Relaxed surfaces of MnAu2Ag3 (C2/m)

Miller indices refer to the conventional cell with roughly a = 9.2 Å, b = 4.1 Å, c = 5.8 Å, beta = 108.4°. A slab's termination, or an adsorbate's site, needn't be the most stable one. Unless it was free, the lattice is the bulk crystal's, which may come from another functional.

A (11-2) slab (30 Ag, 20 Au and 10 Mn atoms), relaxed in r2SCAN:
60
Lattice="8.7781 0 0 -0.1236 9.8461 0 0 0 23.9638" pbc="T T F"
Ag 5.701 1.703 7.235
Ag 8.659 1.708 7.207
Au 4.188 4.155 7.247
Ag 7.167 4.179 7.209
Ag 5.639 6.626 7.235
Ag 8.597 6.631 7.207
Au 4.126 9.078 7.247
Ag 7.105 9.102 7.209
Mn 2.792 1.711 7.277
Au 1.323 4.227 7.275
Mn 2.73 6.634 7.277
Au 1.261 9.15 7.275
Au 1.421 2.416 9.597
Ag 4.362 2.446 9.644
Au 7.289 2.489 9.63
Ag 5.783 4.912 9.593
Mn 8.708 4.915 9.566
Au 1.359 7.339 9.597
Ag 4.3 7.369 9.644
Au 7.227 7.412 9.63
Ag 5.721 9.835 9.593
Mn 8.646 9.838 9.566
Ag 2.864 4.913 9.675
Ag 2.802 9.836 9.675
Au 7.376 0.731 11.923
Au 7.315 5.654 11.923
Ag 1.541 0.752 11.982
Au 4.484 0.773 12.041
Ag 0.048 3.23 11.971
Ag 2.972 3.197 11.993
Mn 5.899 3.213 11.982
Ag 1.479 5.675 11.982
Au 4.422 5.696 12.041
Ag 2.91 8.12 11.993
Mn 5.837 8.136 11.982
Ag -0.014 8.153 11.971
Ag 0.156 1.513 14.288
Au 4.509 3.938 14.333
Ag 7.436 3.981 14.319
Ag 0.094 6.436 14.288
Au 4.447 8.861 14.333
Ag 7.374 8.904 14.319
Mn 3.091 1.511 14.397
Ag 6.015 1.515 14.371
Au 1.6 4.01 14.367
Mn 3.029 6.434 14.397
Ag 5.953 6.438 14.371
Au 1.538 8.933 14.367
Au 1.697 2.199 16.688
Au 7.61 2.272 16.717
Mn 0.228 4.715 16.687
Ag 6.097 4.724 16.729
Au 1.636 7.122 16.688
Au 7.548 7.195 16.717
Mn 0.166 9.638 16.687
Ag 6.035 9.647 16.729
Ag 4.631 2.248 16.755
Ag 3.139 4.718 16.756
Ag 4.569 7.171 16.755
Ag 3.077 9.641 16.756

A (310) slab (30 Ag, 20 Au and 10 Mn atoms), relaxed in r2SCAN:
60
Lattice="8.7781 0 0 -2.6141 9.9533 0 0 0 23.828" pbc="T T F"
Au 1.44 0.621 7.246
Ag 4.352 0.719 7.203
Au 7.293 0.757 7.233
Ag 0.053 3.217 7.177
Ag 2.956 3.207 7.183
Au 4.522 5.598 7.246
Ag -1.345 5.696 7.203
Au 1.597 5.734 7.233
Ag 3.135 8.194 7.177
Ag 6.038 8.183 7.183
Mn 5.905 3.185 7.346
Mn 0.209 8.161 7.346
Ag 1.542 2.494 9.549
Mn 3.084 4.97 9.54
Ag 4.624 7.471 9.549
Mn -2.612 9.946 9.54
Ag 2.933 0.02 9.611
Au 7.39 2.449 9.618
Au 4.457 2.533 9.591
Ag 0.129 4.962 9.555
Ag 6.015 4.996 9.611
Au 1.694 7.426 9.618
Au -1.239 7.51 9.591
Ag 3.211 9.938 9.555
Ag 3.006 1.737 11.934
Mn 5.961 1.745 11.914
Ag 0.137 1.752 11.894
Ag 7.502 4.233 11.914
Au 1.663 4.293 11.857
Mn 0.265 6.721 11.914
Ag 3.219 6.729 11.894
Ag 6.088 6.714 11.934
Ag 1.806 9.21 11.914
Au 4.744 9.269 11.857
Au 4.563 4.173 11.971
Au -1.133 9.15 11.971
Au 4.532 1.04 14.21
Au 7.465 0.956 14.237
Ag 0.211 3.469 14.217
Au 1.768 5.933 14.237
Au -1.164 6.016 14.21
Ag 3.293 8.446 14.217
Ag 1.602 0.995 14.279
Mn 3.142 3.496 14.288
Ag 6.096 3.504 14.273
Ag 4.684 5.972 14.279
Ag 0.4 8.481 14.273
Mn 6.224 8.473 14.288
Mn 6.016 0.305 16.482
Mn 0.32 5.281 16.482
Ag 0.187 0.282 16.645
Au 4.629 2.732 16.595
Ag 7.57 2.77 16.625
Au 1.703 2.868 16.582
Ag 3.269 5.259 16.645
Au -1.067 7.709 16.595
Ag 1.874 7.747 16.625
Au 4.785 7.845 16.582
Ag 3.091 0.272 16.651
Ag 6.172 5.248 16.651

A (001) slab (12 Ag, 8 Au and 4 Mn atoms), relaxed in r2SCAN:
24
Lattice="4.0603 0 0 0 8.9708 0 0 0 25.6571" pbc="T T F"
Ag 0 8.188 7.426
Ag 0 2.009 8.157
Ag 2.03 6.381 8.18
Au 2.03 0.195 9.076
Au 0 4.624 9.109
Mn 2.03 2.925 9.932
Mn 0 7.346 10.04
Au 0 1.135 10.931
Au 2.03 5.62 10.958
Ag 0 3.82 11.905
Ag 2.03 8.317 11.879
Ag 2.03 2.068 12.794
Ag 0 6.565 12.863
Ag 0 0.316 13.778
Ag 2.03 4.813 13.752
Au 0 3.013 14.699
Au 2.03 7.498 14.726
Mn 2.03 1.287 15.617
Mn 0 5.708 15.725
Au 2.03 4.009 16.548
Au 0 8.437 16.581
Ag 0 2.251 17.477
Ag 2.03 6.624 17.5
Ag 2.03 0.445 18.231

A (101) slab (30 Ag, 20 Au and 10 Mn atoms), relaxed in r2SCAN:
60
Lattice="4.0603 0 0 0 23.9657 0 0 0 22.857" pbc="T T F"
Mn 2.03 0.136 7.238
Ag 2.03 4.005 7.17
Ag 0 6.05 7.223
Ag 2.03 8.159 7.21
Mn 2.03 12.119 7.238
Ag 2.03 15.988 7.17
Ag 0 18.033 7.223
Ag 2.03 20.142 7.21
Au 0 1.995 7.318
Au 0 10.233 7.274
Au 0 13.978 7.318
Au 0 22.216 7.274
Au 2.03 6.019 9.237
Au 2.03 18.002 9.237
Mn 0 4.066 9.268
Ag 0 8.074 9.271
Mn 0 16.048 9.268
Ag 0 20.057 9.271
Ag 0 0.036 9.427
Au 2.03 2.089 9.363
Ag 2.03 10.042 9.364
Ag 0 12.019 9.427
Au 2.03 14.071 9.363
Ag 2.03 22.025 9.364
Ag 0 2.032 11.428
Ag 2.03 4.071 11.383
Au 0 6.117 11.357
Mn 2.03 8.023 11.428
Ag 0 14.014 11.428
Ag 2.03 16.054 11.383
Au 0 18.1 11.357
Mn 2.03 20.006 11.428
Au 0 9.929 11.5
Ag 2.03 11.975 11.474
Au 0 21.912 11.5
Ag 2.03 23.958 11.474
Ag 0 4.027 13.43
Ag 0 16.01 13.43
Au 2.03 1.975 13.494
Ag 2.03 6.004 13.493
Au 2.03 13.958 13.494
Ag 2.03 17.987 13.493
Mn 0 -0.002 13.589
Ag 0 7.972 13.586
Au 2.03 10.027 13.62
Mn 0 11.98 13.589
Ag 0 19.955 13.586
Au 2.03 22.01 13.62
Au 0 2.068 15.539
Au 0 14.051 15.539
Mn 2.03 3.927 15.619
Au 0 5.813 15.583
Ag 2.03 7.887 15.647
Ag 0 9.996 15.634
Mn 2.03 15.91 15.619
Au 0 17.796 15.583
Ag 2.03 19.87 15.647
Ag 0 21.979 15.634
Ag 2.03 0.058 15.687
Ag 2.03 12.041 15.687
